Relaxed structures: P63/mmc PdTe(10-10) on P-4m2 AlGaAs2(100) [zincblende (110)]

3 cells of PdTe(10-10) on 3 of AlGaAs2(100), with [1-21-3] along [011]; the film is strained by −1.0% and −3.9% in the plane and +3.6% along its normal. The learned potential PET-MAD placed the film on the substrate, for up to three pairs of terminations. DFT then relaxed up to 6 Å on each side of the interface, with the rest of the substrate held and the rest of the film rigid, and the same atoms of each slab alone.

The interface (18 Al, 36 As, 18 Ga, 24 Pd and 24 Te atoms), relaxed in r2SCAN+rVV10:
120
Lattice="3.9959 5.6719 0 -7.9918 5.6719 0 0 0 51.2" pbc="T T F"
As -2.001 4.082 6.661
As 1.995 4.082 6.661
As -2.001 9.754 6.661
Ga -3.999 5.254 7.353
Ga -0.003 5.254 7.353
Ga -3.999 10.925 7.353
Al -1.998 2.846 8.793
Al 1.998 2.847 8.793
Al -1.998 8.518 8.793
As -0.002 1.431 8.911
As -3.998 7.103 8.911
As -0.002 7.103 8.911
As -1.995 4.216 10.865
As 2.001 4.216 10.865
Ga -3.992 5.654 10.909
Ga 0.003 5.654 10.909
As -1.995 9.888 10.865
Ga -3.992 11.325 10.909
As 0 1.421 12.887
Al -1.998 2.836 12.887
Al 1.998 2.836 12.887
As -3.996 7.093 12.887
As 0 7.093 12.887
Al -1.998 8.508 12.887
Ga 0 0 14.885
As -1.998 4.251 14.885
As 1.998 4.251 14.885
Ga -3.996 5.672 14.885
Ga 0 5.672 14.885
As -1.998 9.923 14.885
As 0 1.421 16.883
Al -1.998 2.836 16.883
Al 1.998 2.836 16.883
As -3.996 7.093 16.883
As 0 7.093 16.883
Al -1.998 8.508 16.883
Ga 0 0 18.881
As -1.998 4.251 18.881
As 1.998 4.251 18.881
Ga -3.996 5.672 18.881
Ga 0 5.672 18.881
As -1.998 9.923 18.881
As 0 1.421 20.879
Al -1.998 2.836 20.879
Al 1.998 2.836 20.879
As -3.996 7.093 20.879
As 0 7.093 20.879
Al -1.998 8.508 20.879
Ga 0 0 22.877
As -1.998 4.251 22.877
As 1.998 4.251 22.877
Ga -3.996 5.672 22.877
Ga 0 5.672 22.877
As -1.998 9.923 22.877
Al -2.006 2.799 24.846
Al -5.984 8.501 24.845
As 0.02 1.411 24.881
As -3.981 7.097 24.877
As -0.029 7.084 24.875
Al -1.989 8.542 24.926
As 2.025 4.341 26.746
As -2.04 4.195 26.844
Ga -4.003 5.641 26.849
Ga -0.047 5.608 26.834
Ga 0.055 0.078 26.957
As -1.984 9.909 27.006
Al -2.017 2.524 28.615
Al 1.899 2.896 28.66
As -3.939 7.347 28.661
As -0.045 6.793 28.942
As 0.061 1.361 29.052
Al -1.782 8.547 29.118
Te 2.461 4.572 30.698
Te -4.523 6.413 31.024
Te -2.754 3.243 31.061
Pd 0.188 5.683 31.231
Pd -5.298 3.824 31.351
Pd 1.518 2.335 32.003
Pd -1.214 1.471 32.278
Pd -2.325 5.446 32.307
Pd -3.807 9.007 32.286
Te -0.261 3.965 33.187
Te -7.214 5.741 33.36
Te -1.752 7.74 33.361
Te -3.746 4.938 34.641
Te 1.535 6.798 34.623
Te -5.173 8.627 34.644
Pd 0.793 4.423 35.755
Pd -5.85 6.266 35.791
Pd -0.498 8.22 35.805
Pd -1.822 3.472 35.898
Pd 3.47 5.369 35.911
Pd -3.15 7.274 35.883
Te 0.153 2.049 37.123
Te -1.179 5.83 37.123
Te -2.511 9.612 37.123
Te -3.178 2.994 38.319
Te 2.15 4.884 38.319
Te -4.51 6.775 38.319
Pd -1.189 1.573 39.579
Pd 1.488 2.522 39.586
Pd -5.172 4.413 39.586
Pd -2.521 5.354 39.579
Pd 0.156 6.303 39.586
Pd -3.853 9.135 39.579
Te -0.52 3.937 40.805
Te -7.18 5.827 40.805
Te -1.852 7.718 40.805
Te -3.851 4.882 42.152
Te 1.477 6.773 42.152
Te -5.183 8.664 42.152
Pd -1.829 3.469 43.265
Pd 0.786 4.401 43.264
Pd 3.499 5.359 43.265
Pd -5.873 6.292 43.264
Pd -3.161 7.25 43.265
Pd -0.546 8.182 43.264
Te 0.147 2.046 44.552
Te -1.185 5.827 44.552
Te -2.517 9.608 44.552

The strained slab of P63/mmc PdTe(10-10) alone (24 Pd and 24 Te atoms), relaxed in r2SCAN+rVV10:
48
Lattice="3.9959 5.6719 0 -7.9918 5.6719 0 0 0 26.88" pbc="T T F"
Te -3.153 2.981 6.663
Te 2.175 4.872 6.663
Te -4.485 6.763 6.663
Pd -1.178 1.587 7.908
Pd 1.521 2.479 7.894
Pd -5.139 4.37 7.895
Pd -2.51 5.369 7.908
Pd 0.189 6.26 7.894
Pd -3.842 9.15 7.908
Te -0.492 3.925 9.005
Te -7.152 5.816 9.005
Te -1.824 7.707 9.005
Te -3.824 4.867 10.377
Te 1.504 6.758 10.377
Te -5.155 8.648 10.377
Pd 0.816 4.382 11.539
Pd -5.844 6.273 11.539
Pd -0.516 8.163 11.539
Pd -1.828 3.449 11.568
Pd 3.499 5.34 11.569
Pd -3.16 7.23 11.568
Te 0.153 2.023 12.848
Te -1.179 5.804 12.848
Te -2.511 9.585 12.848
Te -3.177 2.968 14.044
Te 2.151 4.858 14.044
Te -4.509 6.749 14.044
Pd -1.188 1.547 15.304
Pd 1.488 2.496 15.311
Pd -5.172 4.386 15.311
Pd -2.521 5.328 15.304
Pd 0.156 6.277 15.311
Pd -3.853 9.109 15.304
Te -0.52 3.911 16.53
Te -7.18 5.801 16.53
Te -1.852 7.692 16.53
Te -3.851 4.856 17.878
Te 1.477 6.747 17.878
Te -5.183 8.638 17.878
Pd -1.828 3.442 18.991
Pd 0.787 4.375 18.99
Pd 3.5 5.333 18.991
Pd -5.873 6.266 18.99
Pd -3.16 7.224 18.991
Pd -0.545 8.156 18.99
Te 0.147 2.02 20.277
Te -1.185 5.801 20.277
Te -2.517 9.582 20.277

The interface (18 Al, 36 As, 18 Ga, 24 Pd and 24 Te atoms), relaxed in r2SCAN+rVV10:
120
Lattice="3.9959 5.6719 0 -7.9918 5.6719 0 0 0 51.2" pbc="T T F"
As -0.009 1.241 6.522
As -4.005 6.913 6.522
As -0.009 6.913 6.522
Al -2.007 2.427 7.179
Al -6.002 8.099 7.179
Al -2.006 8.099 7.179
Ga 0 0.022 8.669
Ga -3.996 5.694 8.669
Ga 0 5.694 8.669
As -5.995 4.26 8.761
As -1.999 4.26 8.761
As 1.997 4.26 8.761
As -0.003 1.405 10.736
As -3.999 7.076 10.736
As -0.003 7.076 10.736
Al -2 2.828 10.761
Al -5.996 8.499 10.761
Al -2 8.499 10.761
Ga 0 0 12.746
As -1.998 4.251 12.746
As 1.998 4.251 12.746
Ga -3.996 5.672 12.746
Ga 0 5.672 12.746
As -1.998 9.923 12.746
As 0 1.421 14.744
Al -1.998 2.836 14.744
Al 1.998 2.836 14.744
As -3.996 7.093 14.744
As 0 7.093 14.744
Al -1.998 8.508 14.744
Ga 0 0 16.742
As -1.998 4.251 16.742
As 1.998 4.251 16.742
Ga -3.996 5.672 16.742
Ga 0 5.672 16.742
As -1.998 9.923 16.742
As 0 1.421 18.74
Al -1.998 2.836 18.74
Al 1.998 2.836 18.74
As -3.996 7.093 18.74
As 0 7.093 18.74
Al -1.998 8.508 18.74
Ga 0 0 20.738
As -1.998 4.251 20.738
As 1.998 4.251 20.738
Ga -3.996 5.672 20.738
Ga 0 5.672 20.738
As -1.998 9.923 20.738
As 0 1.421 22.736
Al -1.998 2.836 22.736
Al 1.998 2.836 22.736
As -3.996 7.093 22.736
As 0 7.093 22.736
Al -1.998 8.508 22.736
As -1.999 4.249 24.749
As 1.981 4.233 24.733
Ga -3.993 5.693 24.748
Ga 0.002 5.662 24.703
Ga -3.999 11.317 24.724
As -5.975 4.248 24.755
Al -1.965 2.758 26.702
Al 1.953 2.824 26.745
As -0.01 7.14 26.682
As -3.974 7.188 26.696
As -0.002 1.332 26.761
Al -1.979 8.631 26.861
Ga 0.177 5.343 28.259
As -2.041 4.403 28.533
Ga -4.015 10.97 28.533
Ga -4.112 5.796 28.689
As 1.95 3.922 28.924
As -1.906 9.831 29.005
Te -3.31 7.313 30.841
Te -1.83 3.726 31.094
Te 3.584 5.84 31.182
Pd -1.203 6.134 32.227
Pd -5.083 8.974 32.221
Pd -3.83 5.106 32.282
Pd 1.472 7.063 32.302
Pd -2.518 10.026 32.343
Pd 0.249 2.425 32.372
Te -5.703 6.669 33.407
Te -0.566 8.46 33.432
Te 0.863 4.755 33.458
Te -3.8 9.461 34.728
Te -1.136 1.929 34.761
Te -2.483 5.649 34.759
Pd 2.196 5.198 35.95
Pd -7.107 6.172 35.916
Pd -3.158 3.315 35.987
Pd -0.464 4.281 35.974
Pd -4.474 7.09 35.973
Pd -1.808 8.031 36.001
Te 1.524 2.843 37.246
Te -5.136 4.734 37.246
Te 0.192 6.624 37.246
Te -1.807 3.788 38.441
Te 3.521 5.678 38.441
Te -3.139 7.569 38.441
Pd 0.182 2.367 39.701
Pd -3.801 5.207 39.708
Pd -1.15 6.148 39.701
Pd 1.527 7.097 39.708
Pd -5.133 8.988 39.708
Pd -2.482 9.929 39.701
Te 0.851 4.731 40.927
Te -5.809 6.622 40.927
Te -0.481 8.512 40.927
Te -1.148 1.895 42.275
Te -2.48 5.676 42.275
Te -3.812 9.458 42.275
Pd -3.17 3.305 43.387
Pd -0.457 4.263 43.388
Pd 2.158 5.195 43.387
Pd -7.117 6.153 43.388
Pd -4.502 7.086 43.387
Pd -1.789 8.044 43.388
Te 1.518 2.84 44.674
Te -5.142 4.73 44.674
Te 0.186 6.621 44.674
